Relaxed surfaces of Hf2B6MgLi (P21/m)

Miller indices refer to the conventional cell with roughly a = 5.4 Å, b = 3.1 Å, c = 13.1 Å, beta = 97.9°. A slab's termination, or an adsorbate's site, needn't be the most stable one. Unless it was free, the lattice is the bulk crystal's, which may come from another functional.

A (001) slab (12 B, 4 Hf, 2 Li and 2 Mg atoms), relaxed in r2SCAN:
20
Lattice="3.1187 0 0 0 5.3955 0 0 0 25.338" pbc="T T F"
Mg 2.339 1.348 7.507
Li 0.78 4.047 7.74
B 0.78 0.441 9.197
B 0.78 2.256 9.197
B 2.339 3.153 9.193
B 2.339 4.94 9.192
Hf 2.339 1.349 10.921
Hf 0.78 4.047 10.926
B 0.78 0.449 12.669
B 0.78 2.249 12.669
B 2.339 3.147 12.669
B 2.339 4.947 12.669
Hf 2.339 1.349 14.412
Hf 0.78 4.047 14.417
B 0.78 0.456 16.146
B 0.78 2.243 16.145
B 2.339 3.139 16.141
B 2.339 4.954 16.141
Li 2.339 1.349 17.598
Mg 0.78 4.047 17.831

A (10-2) slab (36 B, 12 Hf, 6 Li and 6 Mg atoms), relaxed in r2SCAN with the first 20 atoms held:
60
Lattice="3.1187 0 0 0 15.5601 0 0 0 27.9527" pbc="T T F"
B 2.339 9.496 12.05
Mg 0.78 7.573 12.2
B 0.78 13.869 12.46
Hf 2.339 11.916 12.638
B 0.78 9.97 12.815
B 2.339 2.69 12.864
Hf 0.78 0.744 13.041
B 2.339 14.351 13.219
Mg 2.339 5.087 13.479
B 0.78 3.164 13.629
B 0.78 10.938 14.326
Li 2.339 9.219 14.367
B 2.339 15.317 14.736
Hf 0.78 13.377 14.906
B 0.78 4.13 15.15
B 2.339 11.43 15.079
Hf 2.339 2.183 15.322
B 0.78 0.243 15.493
B 2.339 4.622 15.903
Li 0.78 6.341 15.862
Mg 0.78 4.737 7.567
B 2.339 6.496 7.777
B 0.78 10.813 7.996
Hf 2.339 8.966 8.109
B 0.78 7.021 8.218
B 2.339 15.158 8.414
Hf 0.78 13.367 8.465
B 2.339 11.381 8.571
Mg 2.339 2.066 8.865
B 0.78 0.166 9.043
B 0.78 8.109 9.768
Li 2.339 6.313 10.009
B 2.339 12.41 10.149
Hf 0.78 10.487 10.388
B 2.339 8.557 10.516
B 0.78 1.208 10.589
Hf 2.339 14.83 10.798
B 0.78 12.897 10.907
B 2.339 1.708 11.339
Li 0.78 3.426 11.294
B 2.339 12.412 16.608
Mg 0.78 10.512 16.772
B 0.78 1.209 17.043
Hf 2.339 14.829 17.153
B 2.339 5.56 17.45
B 0.78 12.892 17.376
Hf 0.78 3.63 17.563
B 2.339 1.686 17.802
Mg 2.339 7.991 17.817
B 0.78 5.99 18.208
Li 2.339 12.228 18.929
B 0.78 13.941 18.887
B 2.339 2.684 19.374
Hf 0.78 0.712 19.493
B 2.339 14.499 19.51
B 0.78 7.009 19.823
Hf 2.339 5.057 19.887
B 0.78 3.242 19.95
B 2.339 7.512 20.125
Li 0.78 9.216 20.077

A (20-5) slab (60 B, 20 Hf, 10 Li and 10 Mg atoms), relaxed in r2SCAN:
100
Lattice="3.1187 0 0 0 34.3233 0 0 0 24.2992" pbc="T T F"
B 2.339 2.178 7.622
B 0.78 19.348 7.658
Mg 2.339 4.672 7.793
B 2.339 15.02 7.807
B 0.78 32.158 7.799
Hf 0.78 0.41 7.925
Hf 2.339 17.587 7.918
Li 0.78 21.648 7.913
Li 2.339 9.056 8.134
Hf 0.78 13.22 8.124
B 0.78 2.831 8.152
B 0.78 10.755 8.151
B 2.339 19.988 8.19
Mg 0.78 26.083 8.155
B 2.339 27.857 8.152
Hf 2.339 30.334 8.167
B 0.78 15.645 8.296
B 2.339 32.786 8.289
B 2.339 11.284 8.442
B 0.78 28.431 8.514
B 2.339 21.246 9.535
B 0.78 4.066 9.568
B 0.78 16.86 9.723
B 2.339 34.015 9.724
Mg 2.339 23.713 9.814
Li 0.78 6.364 9.938
B 2.339 12.534 9.908
B 0.78 29.713 9.923
Hf 2.339 2.19 10.027
Hf 0.78 19.349 10.038
B 2.339 4.659 10.239
Hf 2.339 14.967 10.231
B 0.78 21.829 10.225
Hf 0.78 32.151 10.226
B 0.78 0.279 10.402
B 2.339 17.436 10.407
Li 2.339 27.943 10.396
Mg 0.78 10.606 10.486
B 0.78 13.065 10.602
B 2.339 30.247 10.612
B 2.339 5.839 11.595
B 0.78 23.004 11.61
B 0.78 1.445 11.813
B 2.339 18.606 11.811
Mg 2.339 8.275 11.902
B 0.78 14.21 12.005
Li 0.78 25.281 12.041
B 2.339 31.388 12.013
Hf 0.78 3.932 12.057
Hf 2.339 21.093 12.055
Hf 0.78 16.708 12.244
Hf 2.339 33.869 12.242
B 0.78 6.413 12.286
Li 2.339 12.52 12.258
B 2.339 23.591 12.294
Mg 0.78 29.526 12.397
B 2.339 2.033 12.487
B 0.78 19.195 12.488
B 2.339 14.797 12.689
B 0.78 31.962 12.705
B 0.78 7.554 13.688
B 2.339 24.736 13.698
Mg 2.339 27.195 13.813
B 2.339 3.198 13.897
Li 0.78 9.858 13.903
B 0.78 20.365 13.892
Hf 2.339 5.65 14.073
B 2.339 15.972 14.074
Hf 0.78 22.834 14.068
B 0.78 33.142 14.06
Hf 0.78 1.288 14.272
Hf 2.339 18.452 14.261
B 2.339 8.088 14.376
B 0.78 25.267 14.391
Li 2.339 31.437 14.361
Mg 0.78 14.088 14.485
B 0.78 3.786 14.575
B 2.339 20.941 14.577
B 2.339 33.735 14.731
B 0.78 16.555 14.764
B 2.339 9.369 15.785
B 0.78 26.517 15.857
B 0.78 5.015 16.01
B 2.339 22.156 16.003
B 2.339 0.647 16.147
Hf 0.78 7.467 16.132
B 0.78 9.944 16.147
Mg 2.339 11.718 16.144
B 0.78 17.813 16.109
B 2.339 27.046 16.148
Hf 2.339 24.581 16.176
Li 0.78 28.745 16.165
Hf 2.339 3.068 16.374
Li 2.339 16.153 16.386
Hf 0.78 20.214 16.381
B 2.339 5.643 16.5
B 0.78 22.781 16.492
Mg 0.78 33.129 16.506
B 2.339 18.453 16.642
B 0.78 1.3 16.677
